Relaxed structures from a DFT study of a C vacancy near the interface of SiO2 on the polar faces of 4H-SiC

They can include metastable forms and reference structures, such as a clean host or a free molecule. Learned potentials proposed many of the starting structures, and made any amorphous part.

A periodic cell (C90H8O63Si120, charge +2), relaxed in r2SCAN:
281
Lattice="11.0972 0 0 -0.4268 11.089 0 -0.8096 0.6209 25.9901" pbc="T T T"
C 4.062 4.654 0.489
C 4.93 1.643 0.628
C 10.843 0.112 0.742
C 7.95 1.046 0.721
C 1.879 2.382 0.74
C 0.941 5.306 0.68
C 6.14 6.859 0.706
C 8.272 9.027 0.687
C 2.325 10.574 0.717
C 9.999 3.053 0.767
C 7.022 3.895 0.762
C 9.17 6.068 0.793
C 0.189 8.277 0.76
C 5.291 9.825 0.757
Si 3.616 2.873 1.241
Si 2.698 5.661 1.241
Si 6.592 2.18 1.346
Si 5.738 5.121 1.311
Si 1.857 8.875 1.316
Si 7.049 10.335 1.272
Si 1.439 0.664 1.372
Si 0.582 3.553 1.381
Si 8.727 4.317 1.384
Si -0.245 6.588 1.428
Si 7.868 7.331 1.362
Si 5.024 8.137 1.404
Si 9.979 9.509 1.369
Si 4.03 11.062 1.356
Si 9.623 1.366 1.487
C 2.747 5.843 3.113
C 1.467 0.665 3.241
C 6.591 2.152 3.224
C 3.616 2.895 3.153
C 0.613 3.607 3.246
C 8.731 4.357 3.249
C 5.725 5.108 3.191
C 7.874 7.319 3.229
C 4.866 8.069 3.219
C 1.923 8.79 3.185
C 10.001 9.517 3.24
C 7.032 10.312 3.179
C 4.034 11.036 3.223
C 9.598 1.387 3.315
C -0.225 6.57 3.269
Si 2.328 4.096 3.836
Si 4.456 6.327 3.836
Si 1.482 7.07 3.849
Si 6.171 0.433 3.865
Si 3.181 1.174 3.861
Si 0.202 1.889 3.921
Si 8.295 2.632 3.892
Si 5.309 3.38 3.852
Si 10.437 4.841 3.893
Si 7.44 5.59 3.863
Si 9.582 7.804 3.893
Si 6.614 8.58 3.854
Si 3.604 9.321 3.871
Si 0.612 10.03 3.87
Si 8.728 10.754 3.9
C 6.168 0.417 5.746
C 3.183 1.172 5.75
C 5.31 3.38 5.738
C 2.34 4.125 5.727
C 7.439 5.595 5.74
C 4.449 6.342 5.719
C 1.492 7.074 5.73
C 6.586 8.565 5.732
C 3.604 9.304 5.747
C 0.199 1.895 5.784
C 8.295 2.631 5.762
C 10.44 4.849 5.76
C 9.583 7.806 5.761
C 0.624 10.024 5.755
C 8.723 10.753 5.769
Si 1.48 0.668 6.407
Si 9.576 1.395 6.394
Si 6.585 2.137 6.387
Si 3.613 2.89 6.396
Si 0.633 3.627 6.39
Si 8.725 4.359 6.381
Si 5.729 5.108 6.371
Si 2.758 5.844 6.39
Si -0.22 6.577 6.378
Si 7.864 7.324 6.373
Si 4.88 8.067 6.38
Si 1.905 8.797 6.396
Si 10.009 9.53 6.404
Si 7.014 10.282 6.405
Si 4.036 11.028 6.399
C 8.729 4.359 8.246
C 5.724 5.114 8.242
C -0.213 6.584 8.243
C 7.86 7.335 8.237
C 1.477 0.67 8.286
C 9.575 1.393 8.256
C 6.579 2.129 8.259
C 3.611 2.887 8.282
C 0.642 3.63 8.256
C 2.756 5.844 8.275
C 4.884 8.066 8.262
C 1.905 8.798 8.274
C 10.011 9.537 8.277
C 7.013 10.282 8.284
C 4.033 11.022 8.283
Si 6.991 3.86 8.848
Si 9.161 6.116 8.838
Si 7.873 0.921 8.927
Si 4.881 1.654 8.95
Si 1.907 2.402 8.934
Si 10.037 3.108 8.861
Si 4.031 4.61 8.928
Si 1.05 5.348 8.921
Si 6.162 6.833 8.9
Si 3.186 7.568 8.927
Si 0.196 8.303 8.911
Si 8.296 9.049 8.914
Si 5.307 9.786 8.932
Si 2.33 10.525 8.924
Si -0.666 11.268 8.918
C 10.049 3.098 10.716
C 6.982 3.852 10.693
C 9.16 6.123 10.68
C 7.876 0.926 10.829
C 1.905 2.412 10.832
C 4.035 4.613 10.827
C 1.049 5.346 10.823
C 6.164 6.833 10.79
C 3.191 7.571 10.825
C 0.192 8.298 10.794
C 8.294 9.049 10.801
C 5.308 9.786 10.828
C 2.325 10.527 10.805
C -0.67 11.277 10.802
C 4.878 1.653 10.87
Si 8.73 4.358 11.118
Si 1.47 0.678 11.423
Si 5.769 5.096 11.405
Si -0.26 6.565 11.413
Si 7.88 7.303 11.405
Si 1.894 8.802 11.433
Si 10.012 9.546 11.411
Si 9.585 1.429 11.467
Si 6.604 2.167 11.465
Si 3.599 2.904 11.512
Si 0.601 3.625 11.471
Si 2.762 5.847 11.469
Si 4.9 8.063 11.479
Si 7.018 10.283 11.455
Si 4.019 11.001 11.491
C 8.736 4.343 12.839
C 1.475 0.681 13.275
C 5.813 5.084 13.281
C -0.287 6.538 13.311
C 7.899 7.275 13.298
C 1.876 8.8 13.304
C 10.015 9.563 13.277
C 7.018 10.284 13.34
C 9.583 1.457 13.438
C 6.617 2.179 13.393
C 0.563 3.63 13.419
C 2.781 5.862 13.37
C 4.917 8.058 13.417
C 4.017 10.983 13.407
C 3.581 2.924 13.469
Si 7.634 5.442 13.816
Si 8.353 2.883 13.898
Si 10.193 4.797 13.869
Si 4.552 6.301 13.94
Si 1.419 7.076 13.913
Si 9.594 7.82 13.867
Si 0.616 10.049 13.902
Si 8.727 10.783 13.944
Si 6.165 0.431 13.978
Si 3.162 1.151 13.975
Si 0.224 1.878 14.007
Si 5.345 3.415 13.977
Si 6.66 8.531 13.983
Si 3.554 9.219 14.047
Si 2.245 4.198 14.057
C 8.717 4.41 15.164
H 1.258 7.15 15.36
O 9.537 7.958 15.497
O 0.672 10.219 15.548
O 6.041 0.441 15.593
O 2.959 1.034 15.606
O 5.506 3.624 15.608
O 4.786 6.163 15.569
O 6.989 8.575 15.615
O 8.733 10.533 15.576
O 0.428 1.666 15.667
O 1.993 4.482 15.673
O 3.325 8.944 15.663
Si 8.488 9.023 16.149
Si 1.532 0.553 16.235
H 8.697 4.452 16.25
Si 5.182 4.913 16.537
H 10.4 1.748 17.111
Si 2.398 5.133 17.111
O 2.441 6.749 17.111
Si 3.079 8.245 17.123
Si 6.215 0.755 17.154
O 7.439 1.798 17.31
O 3.877 4.565 17.429
O 6.274 5.282 17.666
O 8.761 8.983 17.718
O 1.652 0.426 17.838
O 4.882 1.455 17.777
O 4.542 8.183 17.798
O 6.084 10.414 17.873
O 10.008 1.532 17.969
O 2.089 9.108 18.077
O 1.495 4.58 18.339
Si 8.596 2.165 18.376
O 8.724 3.785 18.518
Si 5.584 9.071 18.637
O 8.958 6.497 18.696
Si 8.395 8 18.943
Si 1.481 10.332 18.942
O 6.785 8.074 19.057
Si 4.562 2.224 19.17
O 2.997 2.608 19.319
Si 5.883 5.049 19.261
O 5.494 3.492 19.441
Si 8.699 5.093 19.473
Si 1.878 3.706 19.659
H 4.832 5.943 19.738
O 0.07 10.03 19.666
O 8.137 1.47 19.773
O 4.864 9.559 19.99
O 7.232 5.248 20.14
O 0.528 3 20.22
O 2.505 10.67 20.179
O 4.97 1.173 20.329
O 9.055 8.591 20.291
O 9.801 4.89 20.64
Si 4.058 10.766 20.665
Si 10.081 9.718 20.81
O 2.411 4.676 20.89
Si 8.657 1.186 21.262
Si -0.534 3.617 21.285
O 9.243 11.007 21.317
O 9.503 2.495 21.735
O 1.055 6.746 21.792
O -0.248 9.069 22.106
O 7.349 0.939 22.22
Si 1.62 5.265 22.169
O 4.509 10.65 22.234
O 0.373 4.253 22.507
Si 0.148 7.666 22.75
Si 5.613 11.529 23.042
O 9.936 6.815 23.203
O 2.492 5.529 23.524
O 5.204 1.571 23.822
O 8.792 4.471 24.095
O 1.072 7.941 24.113
O 4.137 3.732 24.227
O 9.753 2.046 24.309
O 5.052 6.029 24.292
O 6.634 8.265 24.28
O 2.379 10.186 24.281
O 8.699 10.376 24.324
O 6.142 10.675 24.313
O -0.017 11.255 24.312
O 2.599 1.65 24.352
Si 9.555 5.88 24.448
O 3.854 8.183 24.417
Si 3.662 5.197 24.575
Si 4.077 2.229 24.726
Si 2.364 8.653 24.705
Si 5.305 7.524 24.836
Si 7.299 9.69 24.819
Si 1.475 11.389 24.863
Si 9.611 11.637 24.861
Si 8.776 3.127 25.027
O 7.43 2.143 25.321
O -0.123 5.646 25.28
O 8.536 6.785 25.343
H 0.988 3.018 25.635
H 6.238 4.502 25.657
H -0.676 8.863 25.657
H 4.486 10.44 25.656

A periodic cell (C90H8O63Si120, charge +2), relaxed in r2SCAN:
281
Lattice="11.0972 0 0 -0.4268 11.089 0 -0.8096 0.6209 25.9901" pbc="T T T"
C 4.022 4.683 0.522
C 4.936 1.651 0.643
C 10.865 0.109 0.741
C 7.966 1.062 0.711
C 7.02 3.92 0.748
C 0.984 5.335 0.749
C 6.079 6.898 0.694
C 8.281 9.038 0.681
C 2.353 10.524 0.734
C 1.888 2.377 0.756
C 10.023 3.068 0.773
C 9.172 6.091 0.78
C 0.233 8.274 0.783
C 5.282 9.804 0.797
O 3.183 7.613 0.919
Si 6.602 2.195 1.343
Si 3.614 2.895 1.259
Si 5.72 5.134 1.301
Si 2.732 5.803 1.294
Si 7.848 7.345 1.343
Si 7.043 10.335 1.282
Si 1.462 0.652 1.379
Si 0.61 3.577 1.399
Si 8.735 4.333 1.373
Si 4.9 8.117 1.432
Si 1.883 8.845 1.395
Si 10.001 9.505 1.37
Si 4.043 11.065 1.379
Si 9.641 1.373 1.484
Si -0.24 6.594 1.453
C 6.598 2.161 3.224
C 3.618 2.904 3.169
C 8.734 4.366 3.244
C 5.723 5.122 3.188
C 2.749 5.848 3.168
C 7.865 7.327 3.218
C 1.911 8.808 3.24
C 10.003 9.522 3.245
C 7.035 10.319 3.188
C 4.036 11.044 3.245
C 1.474 0.666 3.251
C 9.605 1.392 3.315
C 0.619 3.614 3.265
C -0.227 6.579 3.291
C 4.871 8.079 3.254
Si 6.176 0.442 3.873
Si 3.184 1.182 3.876
Si 0.209 1.896 3.927
Si 8.302 2.639 3.891
Si 5.312 3.389 3.855
Si 2.334 4.114 3.858
Si 10.439 4.846 3.903
Si 7.439 5.598 3.86
Si 4.455 6.338 3.867
Si 1.481 7.077 3.887
Si 9.576 7.811 3.898
Si 6.602 8.584 3.862
Si 3.605 9.327 3.903
Si 0.611 10.036 3.898
Si 8.73 10.759 3.903
C 5.312 3.384 5.745
C 2.341 4.126 5.748
C 7.44 5.599 5.743
C 4.453 6.345 5.746
C 6.589 8.569 5.744
C 6.17 0.421 5.755
C 3.183 1.175 5.765
C 0.201 1.897 5.793
C 8.298 2.635 5.765
C 10.44 4.851 5.771
C 1.489 7.077 5.76
C 9.579 7.81 5.77
C 3.604 9.309 5.775
C 0.619 10.03 5.778
C 8.724 10.757 5.775
Si 1.479 0.671 6.422
Si 9.578 1.398 6.399
Si 6.588 2.141 6.393
Si 3.614 2.894 6.408
Si 0.634 3.628 6.401
Si 8.725 4.362 6.388
Si 5.732 5.111 6.383
Si 2.759 5.845 6.409
Si -0.224 6.579 6.392
Si 7.863 7.328 6.382
Si 4.884 8.071 6.398
Si 1.903 8.802 6.416
Si 10.006 9.534 6.416
Si 7.016 10.284 6.413
Si 4.038 11.033 6.413
C 7.859 7.333 8.248
C 1.476 0.671 8.3
C 9.574 1.393 8.264
C 6.58 2.129 8.267
C 3.612 2.887 8.295
C 0.64 3.629 8.268
C 8.727 4.359 8.255
C 5.725 5.112 8.255
C 2.756 5.843 8.293
C -0.217 6.583 8.257
C 4.885 8.065 8.279
C 1.904 8.799 8.292
C 10.008 9.536 8.29
C 7.013 10.282 8.295
C 4.033 11.023 8.298
Si 9.158 6.114 8.848
Si 7.872 0.919 8.935
Si 1.907 2.402 8.944
Si 10.035 3.107 8.87
Si 6.991 3.858 8.859
Si 4.032 4.609 8.94
Si 1.048 5.347 8.932
Si 6.162 6.831 8.912
Si 3.186 7.567 8.94
Si 0.193 8.302 8.923
Si 8.294 9.047 8.924
Si 5.308 9.786 8.943
Si 2.329 10.525 8.936
Si -0.668 11.268 8.927
Si 4.882 1.654 8.96
C 10.046 3.094 10.726
C 6.981 3.846 10.705
C 9.158 6.117 10.692
C 7.874 0.92 10.84
C 1.903 2.408 10.842
C 4.035 4.609 10.839
C 1.047 5.342 10.835
C 6.163 6.828 10.802
C 3.189 7.566 10.838
C 0.189 8.294 10.807
C 8.292 9.043 10.812
C 5.306 9.781 10.84
C 2.322 10.522 10.816
C -0.673 11.273 10.813
C 4.877 1.649 10.881
Si 8.728 4.352 11.129
Si 1.468 0.674 11.43
Si 5.768 5.09 11.416
Si -0.262 6.559 11.423
Si 7.878 7.297 11.415
Si 1.892 8.797 11.442
Si 10.009 9.542 11.421
Si 9.582 1.424 11.477
Si 6.602 2.16 11.475
Si 3.597 2.899 11.519
Si 0.599 3.62 11.478
Si 2.76 5.842 11.478
Si 4.898 8.057 11.488
Si 7.017 10.277 11.464
Si 4.017 10.995 11.497
C 8.733 4.334 12.851
C 1.472 0.673 13.284
C 5.81 5.075 13.295
C -0.29 6.53 13.322
C 7.896 7.267 13.309
C 1.873 8.791 13.314
C 10.011 9.555 13.289
C 7.016 10.274 13.349
C 6.614 2.168 13.407
C 0.559 3.622 13.426
C 2.777 5.854 13.381
C 4.914 8.047 13.428
C 4.012 10.973 13.412
C 9.579 1.448 13.452
C 3.578 2.916 13.475
Si 7.631 5.434 13.828
Si 8.35 2.874 13.91
Si 10.19 4.789 13.878
Si 1.415 7.068 13.922
Si 9.592 7.811 13.876
Si 0.614 10.041 13.909
Si 6.159 0.416 13.982
Si 3.16 1.143 13.977
Si 0.221 1.871 14.013
Si 5.341 3.404 13.985
Si 4.546 6.291 13.95
Si 6.657 8.521 13.99
Si 8.724 10.774 13.957
Si 2.24 4.188 14.061
Si 3.551 9.208 14.054
C 8.715 4.402 15.176
H 1.256 7.143 15.369
O 9.534 7.945 15.508
O 6.017 0.394 15.597
O 2.962 1.029 15.61
O 5.495 3.605 15.619
O 4.771 6.146 15.583
O 6.981 8.558 15.624
O 0.673 10.211 15.555
O 8.726 10.517 15.591
O 0.429 1.659 15.674
O 1.982 4.465 15.678
O 3.326 8.919 15.672
Si 1.536 0.547 16.233
Si 8.48 9.005 16.157
H 8.696 4.444 16.262
Si 5.163 4.891 16.545
H 10.388 1.719 17.083
Si 2.381 5.106 17.119
O 2.425 6.722 17.13
Si 3.073 8.214 17.125
Si 6.202 0.706 17.154
O 7.421 1.755 17.29
O 3.86 4.538 17.438
O 6.249 5.254 17.683
O 8.741 8.947 17.73
O 4.874 1.394 17.796
O 4.531 8.143 17.813
O 1.239 11.505 17.835
O 9.995 1.499 17.941
O 6.078 10.371 17.881
O 2.087 9.085 18.076
O 1.478 4.539 18.343
Si 8.579 2.113 18.355
O 8.682 3.731 18.519
Si 5.574 9.033 18.646
O 8.919 6.443 18.685
Si 8.381 7.952 18.944
Si 1.469 10.311 18.925
O 6.773 8.043 19.087
Si 4.533 2.176 19.173
O 2.959 2.526 19.282
Si 5.843 5.01 19.271
O 5.448 3.454 19.45
Si 8.655 5.043 19.466
Si 1.842 3.622 19.638
O 0.034 10.023 19.605
O 8.123 1.385 19.738
H 4.795 5.905 19.753
O 4.848 9.529 20
O 7.195 5.202 20.148
O 0.473 2.933 20.178
O 2.475 10.618 20.195
O 9.074 8.519 20.288
O 4.931 1.142 20.358
O 9.756 4.832 20.631
Si 4.031 10.729 20.668
Si 10.086 9.672 20.773
O 2.404 4.529 20.901
Si 8.627 1.109 21.234
Si -0.588 3.543 21.252
O 9.22 10.934 21.308
O 9.453 2.424 21.714
O 1.064 6.619 21.678
O -0.147 9.039 22.015
Si 1.574 5.139 22.142
O 7.306 0.875 22.176
O 4.474 10.593 22.253
O 0.314 4.159 22.477
Si 0.298 7.646 22.65
Si 5.578 11.529 23.037
O 10.101 6.881 23.262
O 2.362 5.37 23.545
O 5.163 1.597 23.77
O 1.492 8.006 23.785
O 8.9 4.505 24.109
Si 2.888 8.711 24.117
O 4.749 6.25 24.202
O 9.819 2.05 24.318
O 4.21 3.793 24.308
O 6.557 8.318 24.27
O 2.58 10.249 24.302
O 8.694 10.407 24.311
O 6.12 10.716 24.33
O 0.037 11.188 24.327
O 2.597 1.669 24.392
Si 9.645 5.927 24.477
Si 3.543 5.201 24.619
Si 4.083 2.262 24.743
Si 5.195 7.652 24.835
Si 7.292 9.733 24.825
Si 1.531 11.361 24.888
Si 9.659 11.631 24.863
Si 8.836 3.143 25.028
O 7.468 2.164 25.301
O -0.039 5.751 25.313
O 8.566 6.818 25.325
H 6.236 4.515 25.642
H 0.998 3.021 25.652
H -0.603 8.861 25.677
H 4.463 10.443 25.697

A periodic cell (C90H8O63Si120, charge +1, net moment 1 μB), relaxed in r2SCAN:
281
Lattice="11.0972 0 0 -0.4268 11.089 0 -0.8096 0.6209 25.9901" pbc="T T T"
C 4.03 4.672 0.52
C 4.92 1.634 0.637
C 10.845 0.096 0.746
C 7.956 1.043 0.709
C 1.887 2.353 0.745
C 6.104 6.862 0.685
C 8.274 9.014 0.68
C 2.334 10.485 0.73
C 10.021 3.053 0.781
C 7.02 3.889 0.76
C 0.998 5.316 0.753
C 9.181 6.069 0.788
C 0.228 8.252 0.784
C 5.262 9.776 0.763
O 3.167 7.57 0.961
Si 3.612 2.887 1.242
Si 6.59 2.17 1.336
Si 5.729 5.122 1.296
Si 2.746 5.8 1.291
Si 7.84 7.317 1.335
Si 7.026 10.307 1.251
Si 1.456 0.624 1.362
Si 0.613 3.561 1.389
Si 8.733 4.314 1.373
Si 4.895 8.075 1.38
Si 1.889 8.807 1.389
Si 9.99 9.483 1.36
Si 4.027 11.034 1.352
Si 9.63 1.356 1.482
Si -0.236 6.571 1.451
C 1.469 0.647 3.243
C 6.591 2.14 3.222
C 3.614 2.886 3.163
C 8.732 4.348 3.247
C 5.724 5.1 3.192
C 2.749 5.824 3.174
C 7.869 7.306 3.218
C 4.872 8.057 3.229
C 1.905 8.786 3.242
C 9.999 9.502 3.242
C 7.026 10.299 3.172
C 4.03 11.022 3.229
C 9.598 1.375 3.315
C 0.619 3.594 3.262
C -0.224 6.559 3.294
Si 5.308 3.372 3.846
Si 6.597 8.562 3.842
Si 6.169 0.42 3.857
Si 3.181 1.163 3.858
Si 0.206 1.877 3.916
Si 8.296 2.622 3.884
Si 2.334 4.096 3.851
Si 10.439 4.827 3.896
Si 7.437 5.581 3.855
Si 4.457 6.322 3.855
Si 1.484 7.056 3.883
Si 9.574 7.791 3.89
Si 3.606 9.303 3.883
Si 0.609 10.016 3.886
Si 8.722 10.738 3.888
C 6.167 0.405 5.747
C 5.31 3.368 5.742
C 2.34 4.11 5.747
C 7.439 5.584 5.743
C 4.453 6.331 5.742
C 6.587 8.554 5.734
C 3.181 1.159 5.756
C 0.199 1.882 5.788
C 8.294 2.62 5.762
C 10.44 4.836 5.769
C 1.489 7.061 5.761
C 9.579 7.795 5.767
C 3.604 9.292 5.765
C 0.618 10.016 5.773
C 8.721 10.742 5.768
Si 1.478 0.657 6.411
Si 9.575 1.383 6.388
Si 6.584 2.126 6.382
Si 3.612 2.878 6.399
Si 0.634 3.613 6.393
Si 8.724 4.348 6.38
Si 5.73 5.096 6.374
Si 2.759 5.83 6.401
Si -0.224 6.565 6.384
Si 7.861 7.315 6.372
Si 4.884 8.057 6.386
Si 1.903 8.788 6.404
Si 10.005 9.52 6.405
Si 7.013 10.268 6.4
Si 4.036 11.017 6.399
C 7.859 7.323 8.242
C 1.476 0.661 8.295
C 9.574 1.381 8.258
C 6.579 2.117 8.262
C 3.612 2.875 8.291
C 0.64 3.618 8.265
C 8.727 4.348 8.252
C 5.725 5.101 8.251
C 2.756 5.832 8.289
C -0.217 6.572 8.254
C 4.884 8.055 8.273
C 1.904 8.788 8.287
C 10.008 9.526 8.284
C 7.012 10.271 8.287
C 4.033 11.012 8.29
Si 9.158 6.104 8.841
Si 7.872 0.909 8.925
Si 1.907 2.392 8.936
Si 10.035 3.096 8.862
Si 6.99 3.848 8.851
Si 4.032 4.598 8.932
Si 1.048 5.337 8.925
Si 6.162 6.822 8.903
Si 3.186 7.557 8.931
Si 0.193 8.292 8.915
Si 8.293 9.037 8.914
Si 5.307 9.776 8.933
Si 2.329 10.515 8.928
Si -0.668 11.257 8.918
Si 4.881 1.643 8.951
C 10.047 3.087 10.721
C 6.981 3.84 10.699
C 9.158 6.111 10.687
C 7.875 0.914 10.833
C 1.904 2.402 10.838
C 4.035 4.602 10.834
C 1.047 5.336 10.831
C 6.163 6.822 10.796
C 3.189 7.56 10.833
C 0.19 8.288 10.802
C 8.292 9.037 10.806
C 5.307 9.776 10.834
C 2.324 10.517 10.812
C -0.672 11.267 10.807
C 4.877 1.643 10.876
Si 8.728 4.346 11.121
Si 1.468 0.668 11.423
Si 5.768 5.085 11.408
Si -0.262 6.554 11.416
Si 7.878 7.292 11.407
Si 1.893 8.792 11.436
Si 10.01 9.536 11.414
Si 9.583 1.418 11.468
Si 6.603 2.155 11.468
Si 3.598 2.894 11.514
Si 0.6 3.614 11.472
Si 2.76 5.836 11.472
Si 4.898 8.053 11.48
Si 7.017 10.272 11.456
Si 4.019 10.99 11.493
C 8.735 4.332 12.844
C 1.473 0.671 13.278
C 5.811 5.074 13.287
C -0.29 6.528 13.317
C 7.897 7.264 13.302
C 1.874 8.79 13.31
C 10.013 9.552 13.282
C 7.017 10.272 13.342
C 9.58 1.446 13.444
C 6.615 2.168 13.4
C 0.561 3.62 13.423
C 2.779 5.852 13.376
C 4.915 8.048 13.421
C 4.016 10.973 13.412
C 3.579 2.915 13.473
Si 7.632 5.431 13.82
Si 8.351 2.872 13.903
Si 10.191 4.787 13.873
Si 4.55 6.292 13.943
Si 1.416 7.067 13.917
Si 9.592 7.81 13.871
Si 0.614 10.04 13.904
Si 8.725 10.771 13.949
Si 6.165 0.418 13.982
Si 3.161 1.142 13.973
Si 0.221 1.869 14.006
Si 5.344 3.405 13.981
Si 6.657 8.52 13.983
Si 2.242 4.189 14.062
Si 3.553 9.209 14.051
C 8.715 4.4 15.169
H 1.257 7.142 15.364
O 9.531 7.945 15.502
O 0.671 10.213 15.55
O 6.05 0.413 15.598
O 2.959 1.029 15.604
O 5.505 3.616 15.613
O 4.785 6.157 15.573
O 6.98 8.561 15.616
O 8.728 10.517 15.582
O 0.425 1.661 15.667
O 1.986 4.476 15.679
O 3.329 8.932 15.669
Si 1.532 0.55 16.23
Si 8.478 9.006 16.152
H 8.696 4.442 16.255
Si 5.178 4.905 16.54
H 10.392 1.74 17.109
Si 2.392 5.126 17.118
O 2.439 6.742 17.119
Si 3.071 8.241 17.132
Si 6.214 0.739 17.158
O 7.439 1.78 17.313
O 3.872 4.557 17.427
O 6.266 5.277 17.671
O 8.737 8.959 17.721
O 1.658 0.433 17.83
O 4.877 1.449 17.756
O 4.525 8.185 17.827
O 6.067 10.406 17.899
O 10.003 1.526 17.969
O 2.074 9.108 18.07
O 1.495 4.573 18.35
Si 8.591 2.155 18.383
O 8.711 3.775 18.522
O 8.936 6.48 18.713
Si 5.568 9.068 18.672
Si 1.465 10.335 18.932
Si 8.379 7.985 18.956
O 6.767 8.065 19.079
Si 4.545 2.21 19.15
O 2.976 2.57 19.279
Si 5.868 5.037 19.265
O 5.467 3.483 19.43
Si 8.685 5.074 19.492
O 0.033 10.048 19.61
Si 1.873 3.674 19.658
H 4.819 5.936 19.738
O 8.132 1.461 19.777
O 4.855 9.557 20.032
O 0.509 2.986 20.205
O 7.213 5.225 20.151
O 2.485 10.668 20.175
O 4.96 1.162 20.306
O 9.046 8.586 20.288
O 9.779 4.862 20.659
Si 4.034 10.771 20.682
Si 10.083 9.713 20.79
O 2.451 4.591 20.901
Si 8.648 1.169 21.27
Si -0.537 3.594 21.297
O 9.231 10.99 21.307
O 1.017 6.65 21.623
O 9.499 2.472 21.742
O -0.181 9.078 22.029
Si 1.624 5.236 22.138
O 7.332 0.931 22.214
O 4.459 10.711 22.263
O 0.397 4.209 22.504
Si 0.384 7.716 22.688
Si 5.601 11.564 23.072
O -0.949 6.899 23.264
Si 2.562 8.657 23.39
O 2.464 5.62 23.493
O 5.241 1.655 23.833
O 8.923 4.517 24.115
O 3.908 3.706 24.225
O 2.232 9.987 24.244
O 9.783 2.055 24.316
O 5.013 5.985 24.319
O 3.882 8.205 24.277
O 6.64 8.24 24.284
O 8.665 10.399 24.314
O 6.112 10.661 24.311
O -0.035 11.227 24.328
O 2.646 1.474 24.361
Si 9.692 5.939 24.467
Si 3.587 5.212 24.6
Si 4.041 2.207 24.739
Si 5.262 7.522 24.793
Si 7.283 9.676 24.814
Si 1.473 11.229 24.865
Si 9.604 11.635 24.868
Si 8.825 3.156 25.033
O 7.467 2.16 25.309
O 0.004 5.729 25.311
O 8.624 6.812 25.345
H 0.999 2.992 25.639
H 6.235 4.5 25.655
H -0.604 8.833 25.677
H 4.405 10.371 25.661
